Relaxed crystal structures

Sc3SbTe3 (I4132), relaxed in r2SCAN:
{"group": "I4_132", "cell": {"a": 11.753}, "sites": [["Sc", "24g", 0.125, 0.1259, 0.3759], ["Sb", "8a", 0.125, 0.125, 0.125], ["Te", "24h", 0.125, 0.3736, 0.8764]]}
